Relaxed surfaces of Sc8C3OS4 (R-3m)

Miller indices refer to the conventional cell with roughly a = 6.9 Å, c = 17.6 Å. A slab's termination, or an adsorbate's site, needn't be the most stable one. Unless it was free, the lattice is the bulk crystal's, which may come from another functional.

A (01-12) slab (9 C, 3 O, 12 S and 24 Sc atoms), relaxed in r2SCAN+rVV10 with the first 16 atoms held:
48
Lattice="6.847 0 0 0 7.0486 0 0 0 27.453" pbc="T T F"
Sc 0 0.075 12.386
Sc 3.423 0.111 12.359
S 1.712 2.06 12.486
S 5.135 2.06 12.486
C 1.712 5.585 12.486
C 5.135 5.585 12.486
Sc 0 4.01 12.613
Sc 3.423 4.046 12.586
Sc 1.675 5.496 14.788
Sc 5.172 5.496 14.788
S 0 0.397 14.941
S 3.423 0.397 14.941
C 0 3.922 14.941
O 3.423 3.922 14.941
Sc 1.675 2.347 15.094
Sc 5.172 2.347 15.094
S 1.703 5.416 7.361
S 5.144 5.416 7.361
Sc 0 3.389 7.568
Sc 3.423 3.367 7.553
C 1.692 1.874 7.721
C 5.155 1.874 7.721
Sc 0 0.335 7.756
Sc 3.423 0.294 7.755
Sc 1.751 1.777 9.919
Sc 5.096 1.777 9.919
O 0 0.187 10.002
C 3.423 0.186 10.018
S 3.423 3.746 10.025
S 0 3.753 10.025
Sc 1.75 5.676 10.169
Sc 5.097 5.676 10.169
Sc 0 3.818 17.295
Sc 3.423 3.784 17.332
C 1.714 2.265 17.421
C 5.133 2.265 17.421
S 1.712 5.757 17.389
S 5.135 5.757 17.389
Sc 0 0.722 17.462
Sc 3.423 0.691 17.473
Sc 1.739 2.139 19.629
Sc 5.108 2.139 19.629
O 0 0.544 19.674
C 3.423 0.527 19.78
Sc 1.771 6.079 19.82
Sc 5.076 6.079 19.82
S 3.423 4.083 20.078
S 0 4.085 20.156
